Relaxed structures: P63/mmc Be(0001) on Cmcm BaPd(010)

27 cells of Be(0001) on 6 of BaPd(010), with [1-870] along [20-1]; the film is strained by +1.3% and +0.4% in the plane and +0.1% along its normal. The learned potential PET-MAD placed the film on the substrate, for up to three pairs of terminations. DFT then relaxed up to 6 Å on each side of the interface, with the rest of the substrate held and the rest of the film rigid, and the same atoms of each slab alone.

The interface (Ba24Be162Pd24), relaxed in r2SCAN+rVV10:
210
Lattice="8.7894 4.611 0 -8.7894 9.2219 0 0 0 34.56" pbc="T T F"
Ba 2.198 1.16 6.689
Ba -2.197 5.771 6.689
Ba 2.198 5.771 6.689
Ba 6.592 5.771 6.689
Ba -2.197 10.382 6.689
Ba 2.198 10.382 6.689
Pd -0.003 3.467 7.668
Pd 4.391 3.467 7.668
Pd -4.398 8.078 7.668
Pd -0.003 8.078 7.668
Pd 4.391 8.078 7.668
Pd -0.003 12.689 7.668
Pd 0.003 1.16 9.169
Pd -4.391 5.771 9.169
Pd 0.003 5.771 9.169
Pd 4.398 5.771 9.169
Pd -4.392 10.382 9.169
Pd 0.003 10.382 9.169
Ba -2.2 3.462 10.008
Ba 2.195 3.462 10.008
Ba 6.59 3.462 10.008
Ba -6.594 8.073 10.008
Ba -2.2 8.073 10.008
Ba 2.195 8.073 10.008
Ba 0.004 1.153 12.544
Ba -4.396 5.763 12.54
Ba 0.001 5.764 12.536
Ba 4.4 5.763 12.54
Ba -4.392 10.375 12.549
Ba -0.001 10.374 12.548
Pd -2.195 3.457 13.344
Pd 2.2 3.457 13.35
Pd 2.199 8.068 13.347
Pd 6.596 3.461 13.364
Pd -6.59 8.067 13.361
Pd -2.196 8.07 13.355
Pd -2.194 5.76 14.745
Pd 2.201 5.763 14.745
Pd 2.201 1.154 14.752
Pd 6.597 5.77 14.755
Pd -2.194 10.374 14.755
Pd 2.2 10.369 14.752
Ba 0.005 3.471 15.966
Ba 4.401 3.472 15.968
Ba -4.39 8.047 15.967
Ba 0.003 8.044 15.967
Ba 4.398 8.06 15.965
Ba 0.007 12.684 15.967
Be -1.183 5.607 18.836
Be 1.071 5.782 18.843
Be 3.373 5.949 18.847
Be 5.628 6.123 18.842
Be 3.047 9.873 18.842
Be -0.861 1.68 18.873
Be 1.399 1.855 18.855
Be 3.694 2.023 18.911
Be -2.17 3.546 18.898
Be 2.387 3.882 18.897
Be 6.945 4.221 18.892
Be -3.486 5.442 18.86
Be -2.497 7.49 18.898
Be 2.062 7.824 18.9
Be -6.074 9.176 18.879
Be -3.806 9.367 18.934
Be -1.514 9.524 18.86
Be 0.748 9.711 18.894
Be -2.83 11.422 18.876
Be -0.54 11.587 18.948
Be 1.732 11.763 18.891
Be 0.107 3.73 19
Be 4.663 4.071 18.99
Be -4.773 7.318 18.976
Be -0.216 7.66 18.993
Be 4.341 8.001 19
Be -8.361 9.024 18.968
Be 0.309 1.126 20.737
Be -0.99 3.001 20.747
Be 1.292 3.17 20.748
Be 5.848 3.511 20.748
Be -2.292 4.878 20.704
Be -0.013 5.056 20.738
Be 2.264 5.221 20.698
Be 4.542 5.397 20.737
Be 6.821 5.563 20.699
Be -5.874 6.587 20.727
Be -3.591 6.755 20.741
Be -1.315 6.929 20.735
Be 0.967 7.096 20.743
Be 3.242 7.27 20.741
Be 5.525 7.438 20.745
Be -7.173 8.462 20.742
Be -2.616 8.804 20.73
Be -0.336 8.981 20.747
Be 1.941 9.146 20.716
Be 4.22 9.324 20.742
Be -6.201 10.515 20.706
Be -3.921 10.687 20.738
Be -1.643 10.856 20.717
Be 0.638 11.026 20.74
Be 3.567 3.342 20.752
Be -4.894 8.638 20.752
Be -0.664 12.906 20.754
Be -0.876 1.69 22.525
Be 1.402 1.859 22.523
Be 3.682 2.031 22.529
Be -2.178 3.569 22.53
Be 0.1 3.739 22.539
Be 2.38 3.911 22.53
Be 4.657 4.08 22.539
Be 6.938 4.253 22.529
Be -3.48 5.443 22.525
Be -1.2 5.616 22.521
Be 1.078 5.785 22.523
Be 3.356 5.958 22.522
Be 5.635 6.127 22.522
Be -4.78 7.325 22.537
Be -2.503 7.496 22.53
Be -0.223 7.666 22.538
Be 2.054 7.838 22.53
Be 4.333 8.008 22.539
Be -8.364 9.032 22.537
Be -6.083 9.204 22.526
Be -3.806 9.372 22.534
Be -1.525 9.544 22.523
Be 0.752 9.713 22.529
Be 3.032 9.885 22.521
Be -2.829 11.423 22.526
Be -0.549 11.595 22.534
Be 1.729 11.765 22.529
Be 0.308 1.125 24.33
Be -0.994 3.003 24.33
Be 1.284 3.174 24.33
Be 3.563 3.345 24.33
Be 5.842 3.516 24.33
Be -2.296 4.882 24.33
Be -0.018 5.053 24.33
Be 2.261 5.223 24.33
Be 4.54 5.394 24.33
Be 6.818 5.565 24.33
Be -5.877 6.59 24.33
Be -3.599 6.76 24.33
Be -1.32 6.931 24.33
Be 0.959 7.102 24.33
Be 3.237 7.273 24.33
Be 5.516 7.444 24.33
Be -7.179 8.468 24.33
Be -4.901 8.639 24.33
Be -2.622 8.81 24.33
Be -0.343 8.98 24.33
Be 1.935 9.151 24.33
Be 4.214 9.322 24.33
Be -6.203 10.517 24.33
Be -3.924 10.688 24.33
Be -1.645 10.859 24.33
Be 0.633 11.03 24.33
Be -0.669 12.908 24.33
Be -0.881 1.69 26.115
Be 1.398 1.861 26.115
Be 3.677 2.032 26.115
Be -2.183 3.569 26.115
Be 0.096 3.74 26.115
Be 2.375 3.91 26.115
Be 4.653 4.081 26.115
Be 6.932 4.252 26.115
Be -3.485 5.447 26.115
Be -1.206 5.618 26.115
Be 1.073 5.789 26.115
Be 3.351 5.96 26.115
Be 5.63 6.13 26.115
Be -4.787 7.326 26.115
Be -2.508 7.497 26.115
Be -0.23 7.668 26.115
Be 2.049 7.838 26.115
Be 4.328 8.009 26.115
Be -8.368 9.034 26.115
Be -6.089 9.204 26.115
Be -3.81 9.375 26.115
Be -1.532 9.546 26.115
Be 0.747 9.717 26.115
Be 3.026 9.888 26.115
Be -2.834 11.425 26.115
Be -0.555 11.595 26.115
Be 1.724 11.766 26.115
Be 0.308 1.123 27.942
Be -0.994 3.002 27.942
Be 1.285 3.172 27.942
Be 3.563 3.343 27.942
Be 5.842 3.514 27.942
Be -2.296 4.88 27.942
Be -0.017 5.051 27.942
Be 2.261 5.222 27.942
Be 4.54 5.393 27.942
Be 6.819 5.563 27.942
Be -5.877 6.588 27.942
Be -3.598 6.759 27.942
Be -1.319 6.93 27.942
Be 0.959 7.1 27.942
Be 3.238 7.271 27.942
Be 5.517 7.442 27.942
Be -7.179 8.467 27.942
Be -4.9 8.637 27.942
Be -2.622 8.808 27.942
Be -0.343 8.979 27.942
Be 1.936 9.15 27.942
Be 4.215 9.32 27.942
Be -6.202 10.516 27.942
Be -3.924 10.687 27.942
Be -1.645 10.857 27.942
Be 0.634 11.028 27.942
Be -0.668 12.907 27.942

The strained slab of P63/mmc Be(0001) alone (Be162), relaxed in r2SCAN+rVV10:
162
Lattice="8.7894 4.611 0 -8.7894 9.2219 0 0 0 22.4" pbc="T T F"
Be -0.863 1.675 6.67
Be 1.416 1.846 6.67
Be 3.694 2.017 6.67
Be -2.165 3.554 6.67
Be 0.114 3.725 6.67
Be 2.392 3.896 6.67
Be 4.671 4.066 6.67
Be 6.95 4.237 6.67
Be -3.467 5.432 6.67
Be -1.188 5.603 6.67
Be 1.09 5.774 6.67
Be 3.369 5.945 6.67
Be 5.648 6.116 6.67
Be -4.769 7.311 6.67
Be -2.491 7.482 6.67
Be -0.212 7.653 6.67
Be 2.067 7.823 6.67
Be 4.346 7.994 6.67
Be -8.35 9.019 6.67
Be -6.072 9.19 6.67
Be -3.793 9.36 6.67
Be -1.514 9.531 6.67
Be 0.765 9.702 6.67
Be 3.043 9.873 6.67
Be -2.816 11.41 6.67
Be -0.537 11.58 6.67
Be 1.741 11.751 6.67
Be 0.316 1.116 8.499
Be -0.986 2.994 8.499
Be 1.293 3.165 8.499
Be 3.572 3.336 8.499
Be 5.85 3.507 8.499
Be -2.288 4.873 8.499
Be -0.009 5.044 8.499
Be 2.27 5.215 8.499
Be 4.548 5.385 8.499
Be 6.827 5.556 8.499
Be -5.869 6.581 8.499
Be -3.59 6.751 8.499
Be -1.311 6.922 8.499
Be 0.967 7.093 8.499
Be 3.246 7.264 8.499
Be 5.525 7.435 8.499
Be -7.171 8.459 8.499
Be -4.892 8.63 8.499
Be -2.613 8.801 8.499
Be -0.335 8.972 8.499
Be 1.944 9.142 8.499
Be 4.223 9.313 8.499
Be -6.194 10.509 8.499
Be -3.916 10.679 8.499
Be -1.637 10.85 8.499
Be 0.642 11.021 8.499
Be -0.66 12.899 8.499
Be -0.867 1.68 10.292
Be 1.412 1.851 10.292
Be 3.691 2.022 10.292
Be -2.169 3.559 10.292
Be 0.11 3.73 10.292
Be 2.389 3.901 10.292
Be 4.667 4.071 10.292
Be 6.946 4.242 10.292
Be -3.471 5.438 10.292
Be -1.192 5.608 10.292
Be 1.086 5.779 10.292
Be 3.365 5.95 10.292
Be 5.644 6.121 10.292
Be -4.773 7.316 10.292
Be -2.494 7.487 10.292
Be -0.216 7.658 10.292
Be 2.063 7.828 10.292
Be 4.342 7.999 10.292
Be -8.354 9.024 10.292
Be -6.075 9.195 10.292
Be -3.797 9.365 10.292
Be -1.518 9.536 10.292
Be 0.761 9.707 10.292
Be 3.04 9.878 10.292
Be -2.82 11.415 10.292
Be -0.541 11.585 10.292
Be 1.738 11.756 10.292
Be 0.315 1.115 12.089
Be -0.987 2.994 12.089
Be 1.291 3.165 12.089
Be 3.57 3.335 12.089
Be 5.849 3.506 12.089
Be -2.289 4.872 12.089
Be -0.011 5.043 12.089
Be 2.268 5.214 12.089
Be 4.547 5.385 12.089
Be 6.825 5.556 12.089
Be -5.87 6.58 12.089
Be -3.592 6.751 12.089
Be -1.313 6.922 12.089
Be 0.966 7.092 12.089
Be 3.245 7.263 12.089
Be 5.523 7.434 12.089
Be -7.172 8.459 12.089
Be -4.894 8.629 12.089
Be -2.615 8.8 12.089
Be -0.336 8.971 12.089
Be 1.943 9.142 12.089
Be 4.221 9.313 12.089
Be -6.196 10.508 12.089
Be -3.917 10.679 12.089
Be -1.638 10.85 12.089
Be 0.64 11.02 12.089
Be -0.662 12.899 12.089
Be -0.873 1.681 13.875
Be 1.405 1.852 13.875
Be 3.684 2.022 13.875
Be -2.176 3.559 13.875
Be 0.103 3.73 13.875
Be 2.382 3.901 13.875
Be 4.66 4.072 13.875
Be 6.939 4.242 13.875
Be -3.478 5.438 13.875
Be -1.199 5.609 13.875
Be 1.08 5.779 13.875
Be 3.358 5.95 13.875
Be 5.637 6.121 13.875
Be -4.78 7.316 13.875
Be -2.501 7.487 13.875
Be -0.223 7.658 13.875
Be 2.056 7.829 13.875
Be 4.335 8 13.875
Be -8.361 9.024 13.875
Be -6.082 9.195 13.875
Be -3.803 9.366 13.875
Be -1.525 9.537 13.875
Be 0.754 9.707 13.875
Be 3.033 9.878 13.875
Be -2.827 11.415 13.875
Be -0.548 11.586 13.875
Be 1.731 11.757 13.875
Be 0.315 1.114 15.701
Be -0.987 2.992 15.701
Be 1.292 3.163 15.701
Be 3.571 3.334 15.701
Be 5.849 3.505 15.701
Be -2.289 4.871 15.701
Be -0.01 5.042 15.701
Be 2.269 5.212 15.701
Be 4.547 5.383 15.701
Be 6.826 5.554 15.701
Be -5.87 6.579 15.701
Be -3.591 6.749 15.701
Be -1.312 6.92 15.701
Be 0.966 7.091 15.701
Be 3.245 7.262 15.701
Be 5.524 7.432 15.701
Be -7.172 8.457 15.701
Be -4.893 8.628 15.701
Be -2.615 8.799 15.701
Be -0.336 8.969 15.701
Be 1.943 9.14 15.701
Be 4.222 9.311 15.701
Be -6.195 10.506 15.701
Be -3.917 10.677 15.701
Be -1.638 10.848 15.701
Be 0.641 11.019 15.701
Be -0.661 12.897 15.701
